Relaxed structures from a DFT study of CH2CH adsorbed on Si-terminated C54-TiSi2(111)

They can include metastable forms and reference structures, such as a clean host or a free molecule. Learned potentials proposed many of the starting structures, and made any amorphous part.

A slab (C2H3Si48Ti24), relaxed in rev-vdW-DF2 with the first 30 atoms held:
77
Lattice="11.8869 0 0 -3.2621 11.4608 0 0 0 22.5" pbc="T T F"
Si 0.07 2.651 6
Si 6.014 2.651 6
Si 2.945 6.471 6
Si 8.889 6.471 6
Si -0.123 10.292 6
Si 5.82 10.292 6
Si 3.042 1.896 6.934
Si 8.986 1.896 6.934
Si -0.026 5.716 6.934
Si 5.917 5.716 6.934
Si 2.849 9.536 6.934
Si 8.792 9.536 6.934
Ti 5.072 0.384 7.256
Ti 11.016 0.384 7.256
Ti 2.004 4.204 7.256
Ti 7.947 4.204 7.256
Ti -1.065 8.024 7.256
Ti 4.879 8.024 7.256
Ti -0.968 3.448 8.19
Ti 4.975 3.448 8.19
Ti 1.907 7.269 8.19
Ti 7.85 7.269 8.19
Ti -1.162 11.089 8.19
Ti 4.782 11.089 8.19
Si 1.062 1.936 8.512
Si 7.005 1.936 8.512
Si 3.937 5.757 8.512
Si 9.88 5.757 8.512
Si 0.868 9.577 8.512
Si 6.812 9.577 8.512
Si 9.937 1.21 9.449
Si 4.011 1.212 9.461
Si 0.919 5.031 9.451
Si 6.873 5.029 9.454
Si -2.144 8.85 9.457
Si 3.804 8.845 9.459
Si 8.87 3.453 9.717
Si -0.145 7.275 9.732
Si 5.797 7.272 9.728
Si 2.736 11.091 9.736
Si 8.66 11.094 9.714
Si 2.894 3.444 9.754
Si 5.933 2.708 10.509
Si 2.829 6.502 10.523
Si 8.761 6.53 10.537
Si -0.23 10.324 10.536
Si 5.686 10.338 10.545
Si -0.025 2.736 10.621
Ti 1.988 1.156 11.076
Ti 7.95 1.191 11.14
Ti -1.102 5.016 11.081
Ti 4.885 4.995 11.139
Ti 1.801 8.806 11.13
Ti 7.734 8.823 11.121
Ti 10.867 0.413 11.887
Ti 4.938 0.45 11.895
Ti 7.837 4.261 11.886
Ti -1.205 8.081 11.897
Ti 4.755 8.089 11.89
Ti 1.861 4.216 12.001
Si 9.87 2.771 12.228
Si -2.317 10.365 12.22
Si 3.755 2.72 12.349
Si 0.729 6.547 12.251
Si 6.701 6.562 12.258
Si 3.62 10.383 12.255
Si 6.119 2.631 12.866
Si 9.042 6.415 12.895
Si 3.051 6.496 12.867
Si 5.96 10.237 12.912
Si 0.013 10.259 12.9
Si 0.281 2.231 13.053
C 1.227 3.447 14.009
C 2.687 3.286 14.1
H 3 2.279 14.44
H 0.734 4.19 14.641
H 3.211 4.051 14.689

A slab (C2H3Si48Ti24), relaxed in rev-vdW-DF2 with the first 30 atoms held:
77
Lattice="11.8869 0 0 -3.2621 11.4608 0 0 0 22.5" pbc="T T F"
Si 0.07 2.651 6
Si 6.014 2.651 6
Si 2.945 6.471 6
Si 8.889 6.471 6
Si -0.123 10.292 6
Si 5.82 10.292 6
Si 3.042 1.896 6.934
Si 8.986 1.896 6.934
Si -0.026 5.716 6.934
Si 5.917 5.716 6.934
Si 2.849 9.536 6.934
Si 8.792 9.536 6.934
Ti 5.072 0.384 7.256
Ti 11.016 0.384 7.256
Ti 2.004 4.204 7.256
Ti 7.947 4.204 7.256
Ti -1.065 8.024 7.256
Ti 4.879 8.024 7.256
Ti -0.968 3.448 8.19
Ti 4.975 3.448 8.19
Ti 1.907 7.269 8.19
Ti 7.85 7.269 8.19
Ti -1.162 11.089 8.19
Ti 4.782 11.089 8.19
Si 1.062 1.936 8.512
Si 7.005 1.936 8.512
Si 3.937 5.757 8.512
Si 9.88 5.757 8.512
Si 0.868 9.577 8.512
Si 6.812 9.577 8.512
Si 3.994 1.21 9.449
Si 9.955 1.212 9.461
Si 0.93 5.03 9.454
Si 6.863 5.031 9.451
Si -2.139 8.846 9.459
Si 3.799 8.85 9.457
Si 2.927 3.453 9.717
Si -0.146 7.272 9.728
Si 5.798 7.276 9.732
Si 2.716 11.094 9.714
Si 8.679 11.091 9.736
Si 8.837 3.444 9.754
Si -0.01 2.708 10.509
Si 2.817 6.53 10.537
Si 8.772 6.502 10.523
Si -0.258 10.339 10.545
Si 5.713 10.325 10.536
Si 5.918 2.736 10.621
Ti 2.007 1.192 11.141
Ti 7.932 1.157 11.077
Ti -1.059 4.995 11.139
Ti 4.841 5.017 11.081
Ti 1.791 8.823 11.121
Ti 7.745 8.806 11.13
Ti 4.925 0.414 11.887
Ti 10.882 0.451 11.895
Ti 1.894 4.261 11.886
Ti -1.187 8.089 11.89
Ti 4.739 8.082 11.897
Ti 7.805 4.218 12.001
Si 3.928 2.772 12.228
Si 3.626 10.365 12.22
Si 9.698 2.721 12.348
Si 6.672 6.547 12.251
Si 0.758 6.562 12.259
Si -2.323 10.383 12.256
Si 0.175 2.632 12.866
Si 3.099 6.416 12.896
Si 8.994 6.498 12.867
Si 0.017 10.238 12.912
Si 5.957 10.259 12.9
Si 6.228 2.231 13.053
C 7.172 3.448 14.009
C 8.632 3.291 14.1
H 8.948 2.285 14.44
H 6.678 4.192 14.64
H 9.156 4.057 14.686

A slab (C2H3Si48Ti24), relaxed in rev-vdW-DF2 with the first 30 atoms held:
77
Lattice="11.8869 0 0 -3.2621 11.4608 0 0 0 22.5" pbc="T T F"
Si 0.07 2.651 6
Si 6.014 2.651 6
Si 2.945 6.471 6
Si 8.889 6.471 6
Si -0.123 10.292 6
Si 5.82 10.292 6
Si 3.042 1.896 6.934
Si 8.986 1.896 6.934
Si -0.026 5.716 6.934
Si 5.917 5.716 6.934
Si 2.849 9.536 6.934
Si 8.792 9.536 6.934
Ti 5.072 0.384 7.256
Ti 11.016 0.384 7.256
Ti 2.004 4.204 7.256
Ti 7.947 4.204 7.256
Ti -1.065 8.024 7.256
Ti 4.879 8.024 7.256
Ti -0.968 3.448 8.19
Ti 4.975 3.448 8.19
Ti 1.907 7.269 8.19
Ti 7.85 7.269 8.19
Ti -1.162 11.089 8.19
Ti 4.782 11.089 8.19
Si 1.062 1.936 8.512
Si 7.005 1.936 8.512
Si 3.937 5.757 8.512
Si 9.88 5.757 8.512
Si 0.868 9.577 8.512
Si 6.812 9.577 8.512
Si -2.143 8.842 9.448
Si 3.987 1.214 9.451
Si 9.94 1.207 9.46
Si 0.921 5.03 9.455
Si 6.874 5.027 9.456
Si 3.809 8.858 9.454
Si 8.867 3.449 9.728
Si 2.914 3.461 9.718
Si -0.153 7.276 9.717
Si 5.801 7.273 9.733
Si 2.71 11.101 9.749
Si 8.674 11.087 9.719
Si -0.06 2.701 10.541
Si 5.899 2.691 10.534
Si 2.835 6.507 10.54
Si 8.758 6.511 10.549
Si 5.715 10.346 10.546
Si -0.223 10.373 10.613
Ti 1.976 1.194 11.096
Ti 7.932 1.181 11.14
Ti -1.08 4.998 11.125
Ti 4.875 5.001 11.127
Ti 1.799 8.803 11.09
Ti 7.755 8.826 11.126
Ti 10.902 0.428 11.899
Ti 1.86 4.261 11.892
Ti 7.817 4.266 11.892
Ti -1.205 8.046 11.889
Ti 4.749 8.078 11.896
Ti 4.916 0.437 12.007
Si 3.821 2.756 12.176
Si 0.761 6.548 12.229
Si -2.212 10.407 12.236
Si 3.652 10.369 12.186
Si 9.77 2.738 12.256
Si 6.707 6.572 12.261
Si 0.221 2.597 12.901
Si 6.168 2.639 12.88
Si 3.087 6.429 12.907
Si 9.039 6.416 12.918
Si 5.977 10.227 12.909
Si 0.08 9.897 12.999
C 1.133 10.844 14.193
H 3.318 1.237 14.402
C 4.245 0.69 14.583
H 2 10.288 14.569
H 4.959 1.158 15.266

A slab (C2H3Si48Ti24), relaxed in rev-vdW-DF2 with the first 30 atoms held:
77
Lattice="11.8869 0 0 -3.2621 11.4608 0 0 0 22.5" pbc="T T F"
Si 0.07 2.651 6
Si 6.014 2.651 6
Si 2.945 6.471 6
Si 8.889 6.471 6
Si -0.123 10.292 6
Si 5.82 10.292 6
Si 3.042 1.896 6.934
Si 8.986 1.896 6.934
Si -0.026 5.716 6.934
Si 5.917 5.716 6.934
Si 2.849 9.536 6.934
Si 8.792 9.536 6.934
Ti 5.072 0.384 7.256
Ti 11.016 0.384 7.256
Ti 2.004 4.204 7.256
Ti 7.947 4.204 7.256
Ti -1.065 8.024 7.256
Ti 4.879 8.024 7.256
Ti -0.968 3.448 8.19
Ti 4.975 3.448 8.19
Ti 1.907 7.269 8.19
Ti 7.85 7.269 8.19
Ti -1.162 11.089 8.19
Ti 4.782 11.089 8.19
Si 1.062 1.936 8.512
Si 7.005 1.936 8.512
Si 3.937 5.757 8.512
Si 9.88 5.757 8.512
Si 0.868 9.577 8.512
Si 6.812 9.577 8.512
Si -2.128 8.855 9.442
Si 3.792 8.854 9.44
Si 3.993 1.214 9.461
Si 9.929 1.213 9.456
Si 0.925 5.028 9.457
Si 6.866 5.034 9.466
Si 2.916 3.448 9.728
Si 8.868 3.463 9.739
Si -0.145 7.271 9.73
Si 2.721 11.101 9.714
Si 8.661 11.09 9.726
Si 5.78 7.289 9.755
Si -0.049 2.698 10.536
Si 5.902 2.695 10.539
Si 2.821 6.513 10.51
Si 8.807 6.521 10.507
Si -0.246 10.342 10.538
Si 5.728 10.331 10.622
Ti 1.988 1.177 11.125
Ti 7.935 1.173 11.134
Ti -1.074 4.999 11.126
Ti 4.851 4.984 11.111
Ti 1.775 8.8 11.118
Ti 7.785 8.81 11.094
Ti 4.933 0.449 11.897
Ti 10.876 0.451 11.894
Ti 1.847 4.264 11.889
Ti 7.806 4.285 11.904
Ti -1.214 8.105 11.874
Ti 4.786 8.107 12
Si 3.626 10.383 12.096
Si 9.745 2.749 12.251
Si 3.799 2.751 12.257
Si 0.703 6.563 12.29
Si -2.334 10.388 12.277
Si 6.634 6.553 12.35
Si 0.188 2.609 12.9
Si 6.129 2.639 12.901
Si 3.029 6.431 12.851
Si 9.03 6.416 12.853
Si 0.01 10.252 12.893
Si 6.215 10.264 13.077
C 5.325 8.934 13.992
C 5.924 7.59 14.084
H 6.99 7.631 14.374
H 5.382 6.884 14.726
H 4.52 9.194 14.686
